Relaxed structures from a DFT study of interstitial Sc in Si (Fd-3m)

They can include metastable forms and reference structures, such as a clean host or a free molecule. Learned potentials proposed many of the starting structures, and made any amorphous part.

A periodic cell (ScSi256, charge +1), relaxed in HSE06:
257
Lattice="-10.8781 10.8781 10.8781 10.8781 -10.8781 10.8781 10.8781 10.8781 -10.8781" pbc="T T T"
Si 10.857 8.15 -8.138
Si 8.149 10.857 -8.138
Si 9.504 6.788 -6.785
Si 6.788 9.505 -6.785
Si 5.437 5.438 -5.439
Si 13.669 8.079 -5.36
Si 8.153 8.153 -5.434
Si 10.857 10.857 -5.43
Si 8.079 13.669 -5.36
Si 9.515 4.075 -4.076
Si 6.793 6.793 -4.074
Si 4.075 9.515 -4.076
Si 9.505 9.505 -4.068
Si 12.222 6.769 -4.049
Si 6.769 12.222 -4.049
Si 10.879 2.718 -2.718
Si 8.158 5.437 -2.718
Si 13.601 5.422 -2.703
Si 5.437 8.158 -2.718
Si 10.877 8.158 -2.707
Si 2.718 10.879 -2.718
Si 8.158 10.878 -2.708
Si 5.422 13.601 -2.703
Si 9.519 1.359 -1.36
Si 14.957 1.362 -1.359
Si 6.8 4.078 -1.358
Si 4.077 6.801 -1.358
Si 9.515 6.795 -1.356
Si 1.359 9.52 -1.36
Si 6.795 9.515 -1.356
Si 1.361 14.958 -1.359
Si 4.082 17.672 -1.363
Si 12.236 4.069 -1.35
Si 4.069 12.236 -1.35
Si 2.774 2.774 -0.055
Si 10.878 0.002 0.001
Si 16.312 0 0.005
Si 8.161 2.72 0
Si 13.597 2.714 0.006
Si 5.446 5.446 -0.003
Si 10.879 5.438 0.002
Si 2.719 8.162 0
Si 8.158 8.158 0.002
Si 0.001 10.879 0.001
Si 5.437 10.879 0.001
Si 10.875 10.876 0.003
Si 2.713 13.598 0.006
Si 0 16.312 0.005
Si 1.432 1.433 1.286
Si 9.52 -1.358 1.36
Si 14.951 -1.359 1.36
Si 6.805 1.359 1.36
Si 12.237 1.357 1.363
Si 17.682 1.358 1.361
Si 4.096 4.096 1.375
Si 9.519 4.079 1.36
Si 14.957 4.078 1.358
Si 1.359 6.805 1.36
Si 6.801 6.801 1.363
Si 12.237 6.798 1.36
Si -1.359 9.521 1.36
Si 4.079 9.52 1.36
Si 9.516 9.517 1.361
Si 1.356 12.237 1.363
Si 6.797 12.238 1.36
Si -1.36 14.952 1.36
Si 4.078 14.958 1.358
Si 1.357 17.683 1.361
Si 10.878 -2.719 2.718
Si 16.305 -2.72 2.72
Sc 0.024 0.025 2.695
Si 8.163 0 2.72
Si 13.594 -0.003 2.722
Si 5.456 2.728 2.721
Si 10.878 2.718 2.718
Si 16.312 2.715 2.719
Si 8.164 5.443 2.719
Si 13.598 5.437 2.718
Si 2.728 5.456 2.721
Si -0.001 8.163 2.72
Si 5.442 8.164 2.719
Si 10.879 8.159 2.719
Si -2.719 10.879 2.718
Si 2.718 10.879 2.718
Si 8.159 10.88 2.719
Si -0.003 13.594 2.722
Si 5.437 13.598 2.718
Si -2.721 16.305 2.72
Si 2.714 16.312 2.719
Si 2.848 -0.032 2.752
Si -0.033 2.85 2.752
Si 9.519 -4.077 4.076
Si 14.953 -4.083 4.083
Si 6.803 -1.359 4.079
Si 12.236 -1.361 4.081
Si 4.113 1.384 4.105
Si 9.52 1.36 4.078
Si 14.951 1.36 4.079
Si 1.383 4.113 4.105
Si 6.809 4.086 4.083
Si 12.238 4.076 4.075
Si -1.36 6.804 4.079
Si 4.086 6.81 4.083
Si 9.521 6.801 4.078
Si -4.077 9.519 4.076
Si 1.359 9.521 4.078
Si 6.801 9.522 4.078
Si -1.362 12.236 4.081
Si 4.076 12.238 4.075
Si -4.083 14.954 4.083
Si 1.359 14.952 4.079
Si 1.513 -1.433 4.153
Si -1.433 1.514 4.153
Si 10.878 -5.435 5.433
Si 8.161 -2.719 5.439
Si 13.595 -2.72 5.439
Si 5.456 0.003 5.448
Si 10.878 0.002 5.438
Si 16.305 0 5.44
Si 2.724 2.725 5.444
Si 8.162 2.717 5.438
Si 13.594 2.72 5.44
Si 5.439 5.439 5.438
Si 10.878 5.434 5.432
Si 0.002 5.457 5.448
Si -2.72 8.161 5.439
Si 2.716 8.162 5.438
Si 8.158 8.159 5.436
Si 13.594 8.159 5.435
Si 0.001 10.879 5.438
Si 5.433 10.879 5.432
Si -2.72 13.596 5.439
Si 2.719 13.595 5.44
Si 8.159 13.595 5.435
Si -0.001 16.305 5.44
Si 6.801 -4.079 6.798
Si 12.234 -4.077 6.796
Si 9.519 -1.356 6.796
Si 4.101 -1.346 6.821
Si 1.358 1.358 6.793
Si 6.81 1.362 6.809
Si 12.237 1.36 6.8
Si -1.346 4.102 6.821
Si 4.082 4.083 6.804
Si 9.522 4.074 6.793
Si 14.954 4.078 6.798
Si -4.079 6.802 6.798
Si 1.361 6.811 6.809
Si 6.799 6.8 6.796
Si 12.239 6.789 6.787
Si -1.357 9.519 6.797
Si 4.073 9.523 6.793
Si 9.518 9.519 6.794
Si -4.077 12.234 6.796
Si 1.359 12.238 6.8
Si 6.788 12.24 6.787
Si 4.078 14.954 6.798
Si 8.155 5.427 8.147
Si 5.427 8.155 8.147
Si 10.88 8.15 8.141
Si 8.15 10.881 8.141
Si 8.16 -5.439 8.158
Si 13.6 -5.432 8.151
Si 5.45 -2.723 8.171
Si 10.878 -2.714 8.155
Si 2.714 0 8.163
Si 8.166 0 8.164
Si 0 2.715 8.164
Si 5.44 2.718 8.159
Si 10.879 2.72 8.16
Si 2.718 5.441 8.16
Si 13.596 5.438 8.157
Si -2.723 5.451 8.171
Si -5.439 8.16 8.158
Si 0 8.166 8.164
Si -2.714 10.878 8.155
Si 2.72 10.879 8.16
Si -5.432 13.601 8.151
Si 5.438 13.596 8.157
Si 6.793 -6.795 9.515
Si 12.223 -6.782 9.501
Si 4.078 -4.079 9.522
Si 9.515 -4.068 9.511
Si 1.359 -1.359 9.524
Si 6.804 -1.355 9.524
Si -1.36 1.36 9.524
Si 4.078 1.362 9.518
Si 9.522 1.36 9.521
Si -4.079 4.078 9.522
Si 1.361 4.079 9.518
Si 6.799 4.076 9.519
Si -1.356 6.804 9.524
Si 4.076 6.799 9.519
Si 9.532 6.777 9.496
Si -4.069 9.515 9.512
Si 1.36 9.523 9.521
Si 6.776 9.532 9.496
Si -6.782 12.223 9.501
Si 10.845 10.846 10.748
Si 8.079 8.079 10.807
Si 8.153 -8.153 10.873
Si 5.438 -5.438 10.879
Si 10.876 -5.422 10.869
Si 2.719 -2.72 10.881
Si 8.159 -2.716 10.881
Si 5.437 0.001 10.878
Si -2.72 2.72 10.881
Si 2.713 2.714 10.878
Si 8.158 2.717 10.878
Si -5.438 5.438 10.879
Si 0.001 5.438 10.878
Si 5.422 5.423 10.875
Si -8.154 8.153 10.873
Si -2.716 8.159 10.881
Si 2.716 8.158 10.878
Si -5.423 10.877 10.869
Si 9.445 9.445 12.083
Si 9.493 -6.765 12.214
Si 6.788 -4.067 12.236
Si 4.076 -1.355 12.237
Si 1.356 1.357 12.239
Si 6.797 1.36 12.238
Si -1.356 4.076 12.237
Si 4.069 4.07 12.24
Si -4.068 6.789 12.236
Si 1.359 6.798 12.238
Si -6.766 9.493 12.214
Si 6.768 6.769 12.253
Si 8.15 -5.422 13.595
Si 5.433 -2.712 13.597
Si 2.718 0.002 13.597
Si 0.001 2.718 13.597
Si 5.437 2.718 13.597
Si -2.713 5.434 13.597
Si 2.718 5.438 13.597
Si -5.422 8.15 13.595
Si 6.776 -6.776 14.944
Si -6.777 6.777 14.944
Si 4.073 -4.074 14.953
Si 1.359 -1.358 14.955
Si -1.359 1.36 14.955
Si 4.079 1.359 14.956
Si -4.074 4.074 14.953
Si 1.359 4.08 14.956
Si 5.427 -5.428 16.32
Si -0.001 0 16.313
Si 5.442 0 16.312
Si 2.719 2.72 16.314
Si -5.428 5.427 16.32
Si 4.086 -1.363 17.666
Si 1.359 1.359 17.67
Si -1.364 4.086 17.666
Si 4.077 4.078 17.675
Si 2.728 -0.002 19.02
Si -0.002 2.728 19.02
Si 1.383 -1.385 20.362
Si -1.385 1.384 20.362

A periodic cell (ScSi256, charge +1, net moment 2 μB), relaxed in HSE06:
257
Lattice="-10.8781 10.8781 10.8781 10.8781 -10.8781 10.8781 10.8781 10.8781 -10.8781" pbc="T T T"
Si 9.509 6.789 -6.786
Si 8.153 8.155 -5.435
Si 9.516 4.075 -4.075
Si 6.794 6.796 -4.075
Si 12.225 6.77 -4.05
Si 9.509 9.506 -4.069
Si 6.777 12.223 -4.057
Si 10.877 2.717 -2.717
Si 8.158 5.439 -2.718
Si 13.601 5.423 -2.703
Si 5.437 8.16 -2.719
Si 10.877 8.157 -2.708
Si 2.714 10.879 -2.716
Si 8.158 10.877 -2.71
Si 5.428 13.601 -2.709
Si 9.517 1.359 -1.359
Si 6.8 4.079 -1.359
Si 12.234 4.071 -1.35
Si 4.077 6.802 -1.359
Si 9.516 6.795 -1.355
Si 1.356 9.52 -1.358
Si 6.796 9.516 -1.356
Si 4.073 12.235 -1.354
Si 1.362 14.954 -1.362
Si 2.785 2.782 -0.062
Si 5.448 -0.001 0.001
Si 10.877 0.001 0.001
Si 8.16 2.72 0
Si 13.594 2.715 0.005
Si 10.877 5.438 0.003
Si 5.449 5.45 -0.003
Si 2.719 8.162 0
Si 8.161 8.16 0.002
Si -0.001 10.879 0.001
Si 5.438 10.878 0.001
Si 2.717 13.596 0.003
Si 0.001 16.308 0
Si 17.651 1.38 1.341
Si 1.415 1.458 1.262
Si 9.519 -1.358 1.36
Si 14.951 -1.359 1.36
Si 6.804 1.36 1.361
Si 12.235 1.358 1.363
Si 4.1 4.101 1.375
Si 9.518 4.079 1.362
Si 14.948 4.086 1.358
Si 1.359 6.805 1.36
Si 6.803 6.804 1.363
Si 12.234 6.801 1.36
Si -1.358 9.521 1.362
Si 4.079 9.52 1.361
Si 9.518 9.52 1.361
Si 1.358 12.237 1.36
Si 6.799 12.237 1.36
Si -1.36 14.952 1.36
Si 4.083 14.953 1.358
Si 1.371 17.667 1.351
Si 5.449 -2.721 2.72
Si 10.877 -2.718 2.719
Sc -0.002 0.002 2.718
Si 2.759 -0.019 2.739
Si 8.161 0 2.72
Si 13.593 -0.001 2.721
Si 18.938 -0.002 2.722
Si 5.448 2.72 2.721
Si 10.877 2.719 2.719
Si 16.302 2.726 2.718
Si 0.002 2.818 2.723
Si 8.159 5.44 2.72
Si 13.592 5.443 2.719
Si 2.725 5.456 2.721
Si 0.001 8.163 2.721
Si 5.442 8.164 2.719
Si 10.876 8.16 2.72
Si -2.719 10.879 2.719
Si 2.718 10.879 2.719
Si 8.159 10.879 2.719
Si 0 13.594 2.72
Si 5.44 13.595 2.719
Si -2.72 16.308 2.721
Si 2.721 16.306 2.72
Si 0.018 18.996 2.739
Si 9.518 -4.077 4.076
Si 6.804 -1.359 4.08
Si 12.235 -1.36 4.08
Si 17.649 -1.379 4.099
Si 4.089 1.369 4.092
Si 9.519 1.36 4.079
Si 14.951 1.36 4.079
Si -1.458 1.458 4.135
Si 1.379 4.108 4.099
Si 6.802 4.082 4.083
Si 12.236 4.078 4.077
Si -1.361 6.805 4.079
Si 4.086 6.809 4.082
Si 9.518 6.799 4.079
Si -4.078 9.52 4.077
Si 1.36 9.521 4.08
Si 6.8 9.522 4.079
Si -1.36 12.237 4.079
Si 4.077 12.238 4.076
Si -4.082 14.954 4.083
Si 1.359 14.952 4.08
Si 1.472 -1.472 4.192
Si 10.877 -5.435 5.434
Si 16.315 -5.439 5.439
Si 8.161 -2.719 5.439
Si 13.594 -2.719 5.439
Si 5.449 0 5.441
Si 10.877 0.002 5.438
Si 16.301 -0.001 5.445
Si 2.722 2.725 5.443
Si 8.159 2.717 5.438
Si 13.594 2.72 5.439
Si 5.439 5.441 5.439
Si 10.877 5.436 5.434
Si 0.001 5.456 5.446
Si -2.721 8.162 5.439
Si 2.718 8.162 5.439
Si 8.158 8.159 5.436
Si -5.436 10.879 5.434
Si -0.002 10.879 5.438
Si 5.435 10.879 5.434
Si -2.717 13.596 5.438
Si 2.719 13.595 5.439
Si -0.001 16.306 5.441
Si 2.805 -2.805 5.526
Si 0.019 -0.018 5.48
Si -2.782 2.782 5.506
Si 9.516 -6.792 6.79
Si 6.802 -4.078 6.799
Si 12.233 -4.075 6.795
Si 9.518 -1.356 6.797
Si 14.948 -1.362 6.806
Si 4.107 -1.347 6.828
Si 1.371 1.369 6.81
Si 6.802 1.362 6.803
Si 12.236 1.359 6.799
Si -1.346 4.101 6.821
Si 4.082 4.083 6.802
Si 9.52 4.074 6.794
Si 14.954 4.079 6.798
Si -4.079 6.802 6.798
Si 1.362 6.809 6.806
Si 6.799 6.8 6.797
Si 12.24 6.792 6.79
Si -1.36 9.52 6.799
Si 4.075 9.523 6.795
Si 9.518 9.519 6.793
Si -4.075 12.235 6.794
Si 1.356 12.238 6.797
Si 6.792 12.24 6.79
Si 4.078 14.954 6.799
Si 13.6 -5.43 8.15
Si 8.155 5.429 8.148
Si 10.879 8.153 8.143
Si 8.152 10.88 8.145
Si -5.429 13.601 8.148
Si 8.16 -5.437 8.158
Si 5.455 -2.723 8.175
Si 10.877 -2.714 8.156
Si 2.721 0.001 8.17
Si 8.161 0.001 8.161
Si 0 2.72 8.169
Si 5.439 2.72 8.16
Si 10.878 2.719 8.158
Si 2.718 5.441 8.159
Si 13.596 5.439 8.158
Si -2.723 5.45 8.17
Si -5.439 8.16 8.158
Si -0.001 8.164 8.162
Si 5.429 8.156 8.15
Si -2.719 10.878 8.159
Si 2.714 10.879 8.156
Si 5.437 13.596 8.158
Si 6.793 -6.793 9.513
Si 12.224 -6.78 9.501
Si 4.078 -4.078 9.523
Si 9.516 -4.07 9.512
Si 1.359 -1.359 9.524
Si 6.807 -1.356 9.528
Si -1.36 1.36 9.524
Si 4.083 1.362 9.523
Si 9.519 1.36 9.519
Si -4.079 4.079 9.521
Si 1.362 4.082 9.522
Si 6.799 4.077 9.519
Si -6.796 6.796 9.515
Si -1.358 6.805 9.524
Si 4.076 6.8 9.52
Si 9.532 6.777 9.497
Si -4.077 9.516 9.517
Si 1.358 9.522 9.52
Si 6.78 9.532 9.5
Si -6.778 12.223 9.497
Si 4.07 12.24 9.513
Si 8.096 8.092 10.816
Si 8.15 -8.15 10.871
Si 5.437 -5.437 10.881
Si 10.876 -5.424 10.872
Si 2.719 -2.719 10.882
Si 8.163 -2.717 10.883
Si 0 0 10.882
Si 5.44 0.001 10.881
Si -2.721 2.72 10.881
Si 2.717 2.717 10.88
Si 8.157 2.717 10.878
Si -5.439 5.439 10.879
Si -0.001 5.44 10.88
Si 5.428 5.429 10.875
Si -8.156 8.155 10.874
Si -2.719 8.16 10.881
Si 2.716 8.159 10.878
Si 5.424 10.88 10.872
Si 9.42 9.463 12.14
Si 9.499 -6.773 12.219
Si 6.792 -4.07 12.236
Si 4.077 -1.356 12.238
Si 1.358 1.36 12.24
Si 6.799 1.36 12.24
Si -1.359 4.079 12.238
Si 4.073 4.074 12.241
Si -4.076 6.795 12.236
Si 1.358 6.799 12.239
Si -6.79 9.506 12.23
Si 6.777 6.778 12.253
Si 8.152 -5.424 13.596
Si 5.435 -2.714 13.598
Si 2.718 0.002 13.598
Si -0.001 2.719 13.597
Si 5.438 2.719 13.598
Si -2.717 5.438 13.598
Si 2.714 5.436 13.597
Si 5.422 8.153 13.599
Si 6.78 -6.78 14.945
Si -6.771 6.77 14.945
Si 4.075 -4.075 14.953
Si 1.36 -1.36 14.955
Si -1.358 1.358 14.956
Si 4.078 1.36 14.957
Si -4.071 4.071 14.954
Si 1.356 4.078 14.957
Si 4.069 6.792 14.96
Si 5.429 -5.43 16.32
Si 2.718 -2.719 16.314
Si 0.001 -0.001 16.313
Si -2.716 2.715 16.315
Si 2.719 2.72 16.314
Si -5.423 5.423 16.322
Si 4.085 -1.362 17.668
Si 1.359 1.36 17.671
Si 4.077 4.079 17.675
Si 2.725 -0.001 19.021
Si -0.002 2.726 19.023
Si 1.379 -1.379 20.369
Si -1.379 1.38 20.372
Si 0.002 -0.003 21.658

A periodic cell (ScSi256, net moment 1 μB), relaxed in r2SCAN:
257
Lattice="-10.8885 10.8885 10.8885 10.8885 -10.8885 10.8885 10.8885 10.8885 -10.8885" pbc="T T T"
Si 9.522 9.53 -9.518
Si 10.887 8.165 -8.165
Si 8.163 10.893 -8.161
Si 9.527 6.805 -6.803
Si 6.806 9.526 -6.803
Si 12.247 9.526 -6.805
Si 5.445 5.447 -5.445
Si 10.887 5.445 -5.443
Si 8.167 8.166 -5.443
Si 13.608 8.164 -5.445
Si 5.448 10.884 -5.44
Si 10.885 10.887 -5.445
Si 4.085 4.087 -4.085
Si 9.527 4.085 -4.083
Si 14.969 4.087 -4.081
Si 6.806 6.805 -4.083
Si 12.247 6.805 -4.083
Si 4.085 9.524 -4.081
Si 9.527 9.526 -4.083
Si 6.808 12.247 -4.081
Si 4.093 14.968 -4.079
Si 5.448 2.727 -2.726
Si 10.885 2.724 -2.722
Si 16.327 2.729 -2.719
Si 8.166 5.445 -2.723
Si 13.608 5.447 -2.722
Si 5.445 8.164 -2.722
Si 10.887 8.165 -2.723
Si 2.726 10.883 -2.719
Si 8.168 10.887 -2.722
Si 5.45 13.606 -2.719
Si 2.737 16.32 -2.709
Si 4.091 1.369 -1.361
Si 14.969 1.363 -1.36
Si 6.805 4.084 -1.364
Si 12.248 4.085 -1.362
Si 4.08 6.804 -1.365
Si 9.527 6.805 -1.363
Si 6.806 9.526 -1.362
Si 12.248 9.526 -1.364
Si 4.084 12.248 -1.36
Si 1.366 14.967 -1.356
Si -0.016 0.019 0.019
Si 16.329 0.003 0.003
Si 2.72 2.724 -0.002
Si 8.163 2.717 -0.006
Si 13.608 2.724 -0.001
Si 5.439 5.441 -0.006
Si 10.887 5.445 -0.002
Si 2.717 8.163 -0.005
Si 8.167 8.165 -0.002
Si 0.002 10.883 0.005
Si 5.445 10.887 -0.001
Si 2.725 13.608 0.003
Si 0.012 16.32 0.013
Si 4.091 -1.36 1.369
Si 14.97 -1.36 1.363
Si 1.361 1.37 1.369
Si 6.804 1.359 1.359
Si 12.249 1.353 1.352
Si 17.692 1.363 1.363
Si -1.363 4.087 1.363
Si 4.081 4.082 1.359
Si 9.522 4.08 1.35
Si 14.979 4.083 1.353
Si 1.357 6.803 1.359
Si 6.801 6.801 1.35
Si 12.252 6.81 1.351
Si -1.36 9.524 1.364
Si 4.074 9.528 1.352
Si 9.531 9.531 1.351
Si 1.362 12.248 1.363
Si 6.804 12.258 1.353
Si -1.357 14.968 1.371
Si 4.085 14.971 1.363
Si 1.363 17.689 1.37
Si 5.448 -2.726 2.727
Si 10.885 -2.721 2.724
Si 16.327 -2.719 2.728
Si 2.72 -0.002 2.723
Si 8.163 -0.006 2.717
Si 13.608 -0.001 2.724
Si -0.004 2.727 2.727
Si 5.441 2.719 2.719
Si 10.873 2.703 2.703
Si 16.334 2.724 2.724
Si -2.723 5.447 2.724
Si 2.716 5.441 2.717
Si 8.153 5.432 2.707
Si 13.628 5.459 2.704
Si 0 8.164 2.724
Si 5.425 8.151 2.704
Si 10.902 8.18 2.707
Si -2.719 10.883 2.727
Si 2.72 10.887 2.724
Si 8.18 10.906 2.704
Si 0.002 13.606 2.728
Si 5.445 13.612 2.724
Si -2.721 16.334 2.724
Si 2.726 16.33 2.728
Si 12.308 4.022 4.025
Si 9.528 6.807 4.013
Si 6.744 9.586 4.025
Si 4.085 -4.085 4.086
Si 9.527 -4.083 4.085
Si 14.969 -4.081 4.087
Si 6.806 -1.364 4.084
Si 12.247 -1.361 4.085
Si -1.363 1.363 4.086
Si 4.081 1.36 4.082
Si 9.522 1.352 4.081
Si 14.98 1.353 4.083
Si -4.083 4.085 4.085
Si 1.358 4.084 4.084
Si 6.8 4.078 4.078
Si -1.362 6.805 4.085
Si 4.073 6.8 4.081
Si -4.081 9.526 4.085
Si 1.36 9.526 4.085
Si -1.36 12.247 4.086
Si 4.074 12.258 4.083
Si -4.082 14.973 4.083
Si 1.359 14.973 4.086
Si 5.445 -5.444 5.447
Si 10.887 -5.443 5.445
Si 8.167 -2.723 5.445
Si 13.608 -2.722 5.447
Si 5.439 -0.006 5.441
Si 10.887 -0.001 5.446
Si -2.723 2.724 5.447
Si 2.716 2.717 5.441
Si 8.153 2.709 5.432
Si -5.443 5.445 5.445
Si -0.001 5.445 5.445
Si 5.431 5.431 5.432
Si 10.974 5.362 5.358
Si -2.722 8.165 5.445
Si 2.72 8.165 5.446
Si 8.083 8.252 5.359
Si -5.438 10.894 5.442
Si 0 10.887 5.447
Si -2.72 13.612 5.444
Si 2.717 13.615 5.448
Si 13.629 2.703 5.46
Si 5.425 10.907 5.46
Si 9.527 -6.803 6.805
Si 6.806 -4.083 6.805
Si 12.247 -4.083 6.805
Si 4.08 -1.364 6.803
Si 9.527 -1.363 6.805
Si 1.357 1.359 6.803
Si 6.801 1.351 6.801
Si 12.251 1.352 6.81
Si 9.525 4.017 6.807
Si -1.362 4.085 6.805
Si 4.073 4.08 6.801
Si -4.081 6.805 6.805
Si 1.358 6.805 6.805
Si 6.738 6.803 6.808
Sc 9.526 6.805 6.806
Si 12.32 6.807 6.804
Si -6.795 9.531 6.801
Si -1.362 9.526 6.805
Si 4.073 9.53 6.81
Si 9.528 9.598 6.804
Si -4.08 12.252 6.803
Si 1.357 12.252 6.807
Si 6.801 12.26 6.81
Si 10.887 -8.164 8.165
Si 8.166 -5.443 8.166
Si 13.608 -5.444 8.164
Si 5.445 -2.722 8.164
Si 10.887 -2.723 8.166
Si 2.716 -0.005 8.162
Si 8.167 -0.002 8.165
Si 0 2.724 8.164
Si 5.424 2.703 8.152
Si 10.9 2.709 8.179
Si -2.722 5.445 8.166
Si 2.72 5.445 8.165
Si -5.443 8.165 8.165
Si -0.002 8.166 8.166
Si 5.43 8.179 8.179
Si 10.974 8.252 8.249
Si -8.149 10.906 8.152
Si -2.723 10.887 8.164
Si 2.716 10.893 8.169
Si 8.153 10.904 8.179
Si 8.077 5.356 8.255
Si 9.522 -9.517 9.531
Si 6.805 -6.802 9.527
Si 12.248 -6.805 9.526
Si 4.085 -4.081 9.524
Si 9.527 -4.083 9.526
Si 6.806 -1.361 9.526
Si 12.248 -1.364 9.526
Si -1.36 1.364 9.524
Si 4.073 1.352 9.528
Si 9.531 1.351 9.531
Si -4.081 4.084 9.527
Si 1.36 4.085 9.526
Si -6.795 6.801 9.531
Si -1.362 6.805 9.526
Si 4.073 6.81 9.531
Si -4.083 9.526 9.526
Si 1.358 9.526 9.527
Si 6.8 9.533 9.532
Si -1.363 12.247 9.524
Si 6.743 4.021 9.589
Si 9.525 6.803 9.594
Si -9.47 9.586 9.588
Si 8.163 -8.16 10.893
Si 5.448 -5.44 10.884
Si 10.886 -5.445 10.887
Si 2.727 -2.719 10.882
Si 8.169 -2.722 10.887
Si 0.002 0.005 10.882
Si 5.445 -0.002 10.887
Si -2.719 2.727 10.884
Si 2.72 2.724 10.887
Si 8.18 2.703 10.908
Si -5.438 5.441 10.894
Si 0 5.447 10.887
Si 5.424 5.459 10.908
Si -8.148 8.151 10.907
Si -2.723 8.164 10.887
Si 2.716 8.169 10.893
Si 8.153 8.179 10.902
Si -5.443 10.887 10.887
Si -0.004 10.884 10.884
Si 6.808 -4.081 12.247
Si 4.084 -1.36 12.248
Si 1.361 1.363 12.248
Si -1.36 4.087 12.247
Si -1.364 9.524 12.247
Si 6.804 1.352 12.259
Si 4.073 4.083 12.259
Si -4.08 6.804 12.252
Si 1.357 6.807 12.252
Si 6.801 6.81 12.259
Si 5.45 -2.719 13.605
Si 2.725 0.003 13.607
Si 0.002 2.728 13.605
Si 5.445 2.724 13.612
Si -2.72 5.444 13.612
Si 2.716 5.448 13.616
Si 4.093 -4.079 14.968
Si 1.366 -1.356 14.966
Si -1.357 1.372 14.968
Si 4.084 1.363 14.971
Si -4.082 4.084 14.973
Si 1.359 4.086 14.973
Si 2.737 -2.709 16.319
Si 0.013 0.015 16.319
Si -2.721 2.724 16.334
Si 2.727 2.728 16.33
Si 1.364 1.372 17.689
